Relaxed surfaces of Ca3SrSiSn (R-3m)

Miller indices refer to the conventional cell with roughly a = 5.3 Å, c = 52.5 Å. A slab's termination, or an adsorbate's site, needn't be the most stable one. Unless it was free, the lattice is the bulk crystal's, which may come from another functional.

A (0001) slab with O added as an adsorbate (6 Ca, 1 O, 2 Si, 2 Sn and 2 Sr atoms), relaxed in r2SCAN with the first 9 atoms held:
13
Lattice="5.2824 0 0 -2.6412 4.5747 0 0 0 30.3455" pbc="T T F"
Sr 0 0 6.426
Sn 0 3.05 7.69
Ca 2.641 1.525 8.837
Ca 0 3.05 10.948
Si 2.641 1.525 11.911
Ca 0 0 12.896
Ca 2.641 1.525 14.95
Si 0 0 15.934
Ca 0 3.05 16.897
Ca 5.203 0.036 19.186
Sn -0.093 3.169 20.134
O 1.73 3.756 21.025
Sr 2.609 1.642 21.523

A (0001) slab (6 Ca, 2 Si, 2 Sn and 2 Sr atoms), relaxed in r2SCAN with the first 9 atoms held:
12
Lattice="5.2824 0 0 -2.6412 4.5747 0 0 0 30.3455" pbc="T T F"
Sr 0 0 6.426
Sn 0 3.05 7.69
Ca 2.641 1.525 8.837
Ca 0 3.05 10.948
Si 2.641 1.525 11.911
Ca 0 0 12.896
Ca 2.641 1.525 14.95
Si 0 0 15.934
Ca 0 3.05 16.897
Ca 2.635 4.569 19.01
Sn -0.005 3.045 20.163
Sr 2.635 1.519 21.422
